Relaxed crystal structures

Li2Mg(CO3)2 (R-3), relaxed in r2SCAN+rVV10:
{"group": "R-3", "cell": {"a": 4.662, "c": 15.612}, "sites": [["Li", "6c", 0, 0, 0.1988], ["Mg", "3a", 0, 0, 0], ["C", "6c", 0, 0, 0.4133], ["O", "18f", 0.0464, 0.4034, 0.2522]]}

Li2Zn(CO3)2 (R-3), relaxed in r2SCAN+rVV10:
{"group": "R-3", "cell": {"a": 4.662, "c": 15.621}, "sites": [["Li", "6c", 0, 0, 0.1972], ["Zn", "3a", 0, 0, 0], ["C", "6c", 0, 0, 0.4135], ["O", "18f", 0.0488, 0.4, 0.2517]]}

Li2Mg(CO3)2 (P-1), relaxed in r2SCAN+rVV10:
{"group": "P-1", "cell": {"a": 4.725, "b": 4.756, "c": 5.538, "alpha": 86.27, "beta": 75.13, "gamma": 120.37}, "sites": [["Li", "2i", 0.5004, 0.2307, 0.3629], ["Mg", "1a", 0, 0, 0], ["C", "2i", 0.228, 0.5909, 0.2373], ["O", "2i", 0.5047, 0.8431, 0.2628], ["O", "2i", -0.021, 0.6218, 0.2244], ["O", "2i", 0.2079, 0.3133, 0.2304]]}

Li2Mg(CO3)2 (C2/m), relaxed in r2SCAN+rVV10:
{"group": "C2/m", "cell": {"a": 8.448, "b": 3.139, "c": 9.94, "beta": 125}, "sites": [["Li", "4i", 0.2606, 0, 0.396], ["Mg", "2a", 0, 0, 0], ["C", "4i", 0.4354, 0, 0.2273], ["O", "4i", 0.4365, 0, 0.0978], ["O", "4i", 0.2777, 0, 0.215], ["O", "4i", 0.5987, 0, 0.3705]]}

Li2Zn(CO3)2 (P-1), relaxed in r2SCAN+rVV10:
{"group": "P-1", "cell": {"a": 4.727, "b": 4.751, "c": 5.551, "alpha": 86.55, "beta": 75.12, "gamma": 120.39}, "sites": [["Li", "2i", 0.4959, 0.2288, 0.3658], ["Zn", "1a", 0, 0, 0], ["C", "2i", 0.224, 0.5898, 0.2375], ["O", "2i", 0.4972, 0.8441, 0.2645], ["O", "2i", -0.0293, 0.6138, 0.2256], ["O", "2i", 0.2091, 0.3134, 0.2314]]}

Li2Mg(CO3)2 (R3), relaxed in r2SCAN+rVV10:
{"group": "R3", "cell": {"a": 4.69, "c": 15.808}, "sites": [["Li", "3a", 0, 0, 0.988], ["Li", "3a", 0, 0, 0.7516], ["Mg", "3a", 0, 0, 0.1866], ["C", "3a", 0, 0, 0.4259], ["C", "3a", 0, 0, 0.592], ["O", "9b", 0.0603, 0.3911, 0.2588], ["O", "9b", 0.9603, 0.5831, 0.7602]]}
